Relaxed point defects in Sm6SbO12 (R-3)

Each is one defect in a periodic cell, named by the atoms that it adds and removes. Nearby atoms may have rearranged, and its site needn't be the most stable one. Unless it was free, the lattice is the bulk crystal's, which may come from another functional.

One O vacancy (O71Sb6Sm36, net moment 2 μB), relaxed in r2SCAN:
113
Lattice="-4.9165 -8.5849 -0.1199 5.229 -8.6337 9.4779 -14.8259 -14.0884 12.4585" pbc="T T T"
O -3.757 -7.345 0.954
O -0.447 -4.126 2.076
Sm -2.653 -3.287 2.97
Sm -4.089 -10.816 3.171
Sm -3.128 -6.814 3.201
O -6.213 -10.176 3.648
O -2.814 -8.962 3.788
O -1.546 -5.356 4.149
O 1.282 -4.453 4.157
O -8.185 -11.736 5.144
O -0.333 -9.838 5.211
O -6.876 -8.027 5.37
O -3.686 -6.886 5.48
O -4.168 -10.52 5.612
Sm -6.479 -10.23 5.99
Sm -2.486 -8.969 6.104
Sm -10.602 -14.85 6.186
Sb 0.202 -11.475 6.242
Sb -9.864 -11.359 6.171
Sm -7.175 -13.846 6.289
Sm -3.191 -12.539 6.383
Sm 0.985 -7.922 6.451
O -5.541 -12.242 6.737
O -2.649 -14.635 6.84
O -1.172 -7.295 6.861
O -9.312 -12.971 7.237
O -8.69 -10.052 7.194
O -1.497 -11.075 7.263
O 1.364 -10.207 7.288
O -0.227 -15.58 8.343
O -10.299 -15.412 8.338
O -6.012 -9.731 8.34
O -3.176 -8.859 8.364
O -6.846 -13.897 8.608
O -3.978 -16.233 8.674
O -3.511 -12.702 8.704
Sm -6.256 -16.053 9.127
Sm -2.401 -14.708 9.185
Sm -12.483 -14.559 9.221
Sm -5.601 -12.024 9.195
Sb -9.749 -17.098 9.322
Sm -13.159 -18.171 9.438
Sm -8.981 -13.592 9.522
Sb 5.204 -8.642 9.482
Sm 1.041 -13.702 9.596
Sm -2.16 -11.019 9.566
Sm 1.682 -9.684 9.6
O -15.488 -17.867 9.803
O -5.508 -18.08 9.972
O -11.112 -12.905 9.982
O -1.05 -13.02 10.067
O -7.747 -11.707 10.086
O 2.287 -11.826 10.151
O -9.234 -18.744 10.328
O -11.457 -16.713 10.329
O -1.379 -16.833 10.424
O -8.594 -15.841 10.376
O -5.904 -15.507 11.463
O -13.145 -14.479 11.45
O -5.26 -12.62 11.501
O -3 -14.666 11.556
O -16.852 -19.473 11.681
O -6.817 -19.706 11.821
O -13.489 -18.278 11.781
O -3.445 -18.449 11.882
O -9.107 -13.313 11.962
O 0.907 -13.597 12.103
Sm -16.35 -21.595 12.189
Sm -12.369 -20.311 12.281
Sm -5.576 -17.785 12.302
Sm -15.614 -17.582 12.262
Sm -1.351 -13.135 12.383
Sb -4.743 -14.262 12.535
Sm -8.951 -19.349 12.631
Sm -2.167 -16.855 12.594
Sm -12.149 -16.62 12.582
Sm -8.139 -15.333 12.68
O -11.045 -18.645 13.095
O -10.471 -15.039 13.057
O -7.696 -17.469 13.208
O -11.352 -22.45 13.434
O -8.51 -21.602 13.502
O -4.25 -15.93 13.546
O -14.31 -15.743 13.477
O -15.871 -21.109 14.528
O -13.014 -20.22 14.549
O -5.786 -21.349 14.623
O -5.2 -18.386 14.609
O -13.356 -24.031 14.912
O -11.818 -16.622 14.898
O -9.003 -19.068 15.073
Sm -15.458 -23.373 15.396
Sm -11.33 -18.742 15.438
Sm -7.337 -17.48 15.53
Sb -14.688 -19.824 15.575
Sm -12.02 -22.354 15.699
Sm -8.033 -21.083 15.812
Sm -3.893 -16.464 15.824
O -10.901 -24.396 16.194
O -10.354 -20.768 16.174
O -7.569 -23.218 16.37
O -14.17 -21.463 16.592
O -6.324 -19.623 16.676
O -15.775 -26.817 17.63
O -12.926 -25.96 17.675
O -11.69 -22.359 18.013
O -8.905 -24.786 18.186
O -8.324 -21.173 18.152
Sm -11.235 -24.483 18.555
Sm -10.438 -20.476 18.622
Sm -7.001 -19.499 18.959
O -14.092 -27.2 19.736
O -10.785 -23.973 20.875
